Relaxed point defects in CdGeN2 (Pna21)

Each is one defect in a periodic cell, named by the atoms that it adds and removes. Nearby atoms may have rearranged, and its site needn't be the most stable one. Unless it was free, the lattice is the bulk crystal's, which may come from another functional.

One interstitial Cl atom (Cd16ClGe16N32, charge -1), loosely relaxed in r2SCAN:
65
Lattice="-5.6129 -6.8919 5.4261 5.6129 -6.8919 5.4261 -5.6129 6.8919 5.4261" pbc="T T T"
N -2.099 2.359 2.293
Cd -0.506 -0.815 2.72
N -0.334 -3.931 4.604
N -3.065 0.714 4.702
N -3.349 -2.342 4.981
N -0.657 -0.993 4.973
N -3.808 4.485 4.98
Cd -5.197 -6.1 5.366
Cd -2.354 -4.401 5.427
Ge -5.133 -2.552 5.437
Cd -2.308 2.72 5.37
Ge 0.336 -2.451 5.474
Ge -2.427 -0.812 5.517
Cd -5.203 0.911 5.462
Ge -5.498 4.293 5.531
Cd 1.118 -5.069 5.781
N -2.529 -7.629 7.251
N -5.304 -2.837 7.268
N 0.238 -2.759 7.335
N 2.978 -7.495 7.351
N -2.562 -0.623 7.36
N -5.466 4.102 7.377
N -4.951 -5.884 7.575
N -2.172 2.408 7.637
N -2.194 -4.559 7.656
N -5.003 1.086 7.73
N -7.838 2.348 7.712
N 0.681 -5.669 7.903
Cd -3.33 -9.5 8.138
Cd -0.402 -7.687 8.071
Ge -3.173 -6.101 8.108
Cd 2.336 -9.479 8.152
Ge -5.886 -4.372 8.168
Cd -3.241 -2.608 8.162
Cd -6.06 -0.904 8.172
Cd -0.486 -0.848 8.249
Ge -3.184 0.927 8.184
Ge -6.046 2.572 8.217
Ge 2.464 -5.98 8.29
Ge -0.453 -4.247 8.261
N -0.101 -10.957 9.951
N -3.018 -6.308 9.954
N -5.498 -4.348 9.959
N -6.939 -2.177 9.981
N -8.712 0.551 10.004
N -2.867 0.829 10.014
N -0.525 -4.105 10.107
N -3.444 -9.26 10.412
N -0.575 -7.977 10.367
N -3.544 -2.271 10.368
N -0.803 -1.068 10.461
Ge -5.331 -2.705 10.783
Ge -8.209 -1.058 10.815
Cl -5.756 -0.091 10.778
Cd -2.045 -11.014 10.912
Ge -2.374 -7.771 10.854
Cd -5.063 -6.16 10.949
Cd -2.602 -4.292 10.876
Ge -2.572 -0.77 10.91
N -2.533 -7.553 12.699
N -5.343 -2.803 12.661
N -5.001 -5.843 13.147
Ge -5.984 -4.294 13.542
Ge -3.195 -6.07 13.598
Cd -3.226 -9.494 13.651

One interstitial Cl atom (Cd16ClGe16N32, charge +1), loosely relaxed in r2SCAN:
65
Lattice="-5.6129 -6.8919 5.4261 5.6129 -6.8919 5.4261 -5.6129 6.8919 5.4261" pbc="T T T"
N -2.165 2.417 2.214
Cd -0.417 -0.822 2.709
N -0.036 -4.167 4.583
N -3.081 0.799 4.575
N -3.697 -1.955 4.799
N -0.68 -1.083 4.937
Cd -5.167 -5.955 5.438
Cd 3.218 -4.237 5.411
Ge -2.41 -0.648 5.447
Cd -5.183 0.882 5.445
Cd 0.762 -6.19 5.468
Ge 0.333 -2.581 5.473
Ge -5.469 -2.453 5.455
Cd -2.304 2.643 5.467
Ge -5.237 4.289 5.474
Cd -1.677 -5.227 5.568
Cl -2.957 -3.234 5.717
N -2.586 -7.556 7.301
N 3.101 -7.496 7.301
N 0.231 -2.789 7.32
N -5.394 -2.703 7.294
N -2.526 -0.608 7.286
N -5.361 4.099 7.32
N -4.996 -5.761 7.665
N 0.662 -5.796 7.689
N -2.13 -4.603 7.724
N -4.966 1.073 7.68
N -2.178 2.415 7.69
N -7.781 2.374 7.758
Cd 2.391 -9.473 8.051
Cd -0.473 -7.709 8.12
Ge 2.464 -5.97 8.149
Ge -5.994 -4.253 8.139
Ge -3.162 0.898 8.144
Cd -3.283 -9.478 8.2
Ge -3.228 -6.036 8.184
Ge -0.36 -4.306 8.21
Cd -3.272 -2.553 8.236
Cd -6.112 -0.795 8.179
Cd -0.441 -0.835 8.168
Ge -5.959 2.576 8.182
N -0.282 -10.908 10.014
N -3.181 -6.191 10.034
N -0.311 -4.089 10.049
N -5.855 -4.048 9.988
N -8.773 0.491 9.996
N -2.905 0.651 9.974
N -3.491 -9.204 10.422
N -0.765 -7.85 10.355
N -9.072 -2.46 10.372
N -3.412 -2.337 10.438
N -6.261 -1.061 10.425
N -0.561 -1.072 10.409
Ge -2.533 -7.684 10.888
Cd -5.236 -6.007 10.877
Cd -2.378 -4.31 10.903
Ge -5.227 -2.56 10.883
Ge -8.1 -0.992 10.881
Ge -2.333 -0.86 10.887
N -2.578 -7.506 12.732
N -5.344 -2.761 12.728
N -5.009 -5.772 13.124
Cd -3.271 -9.465 13.548
Ge -3.22 -6.015 13.605
Ge -5.999 -4.26 13.596

One interstitial Cl atom (Cd16ClGe16N32, atomic moments summing to 0.8 μB), loosely relaxed in r2SCAN:
65
Lattice="-5.6129 -6.8919 5.4261 5.6129 -6.8919 5.4261 -5.6129 6.8919 5.4261" pbc="T T T"
N -2.138 2.37 2.287
Cd -0.496 -0.83 2.722
N -0.327 -3.933 4.604
N -3.092 0.676 4.673
N -3.359 -2.357 4.995
N -0.657 -0.988 4.972
N -3.702 4.433 4.979
Cd -5.222 -6.09 5.397
Cd -2.352 -4.398 5.426
Ge -5.143 -2.559 5.444
Cd -2.353 2.642 5.417
Ge 0.332 -2.448 5.473
Ge -2.429 -0.826 5.51
Cd -5.2 0.89 5.452
Ge -5.433 4.268 5.515
Cd 1.121 -5.093 5.762
N -2.538 -7.613 7.274
N 2.996 -7.512 7.338
N -5.318 -2.836 7.285
N 0.233 -2.764 7.331
N -2.559 -0.626 7.355
N -5.435 4.101 7.36
N -4.965 -5.861 7.617
N -2.196 -4.552 7.659
N -4.976 1.111 7.71
N -7.823 2.346 7.728
N -2.166 2.407 7.667
N 0.668 -5.697 7.852
Cd -0.406 -7.688 8.077
Ge -3.179 -6.077 8.122
Cd -3.239 -2.605 8.147
Cd -6.032 -0.858 8.057
Cd -3.317 -9.502 8.161
Cd 2.353 -9.482 8.172
Ge -5.937 -4.363 8.165
Ge -0.449 -4.26 8.24
Cd -0.481 -0.839 8.231
Ge -3.173 0.915 8.191
Ge -6.026 2.579 8.214
Ge 2.451 -6.001 8.267
N -0.108 -10.965 9.967
N -3.037 -6.279 9.97
N -5.778 -4.321 10.012
N -6.828 -1.973 10.019
N -8.744 0.556 10.014
N -2.859 0.789 10.023
N -0.471 -4.117 10.086
N -3.45 -9.251 10.419
N -0.593 -7.982 10.373
N -3.536 -2.318 10.367
N -0.755 -1.101 10.447
Cl -5.777 -0.072 10.664
Ge -5.296 -2.735 10.836
Cd -2.059 -11.011 10.898
Ge -2.393 -7.76 10.857
Cd -5.077 -6.128 10.927
Cd -2.523 -4.301 10.904
Ge -8.242 -1.015 10.858
Ge -2.537 -0.811 10.905
N -2.537 -7.547 12.705
N -5.34 -2.796 12.69
N -4.995 -5.833 13.132
Cd -3.253 -9.481 13.61
Ge -3.2 -6.064 13.604
Ge -5.979 -4.3 13.561
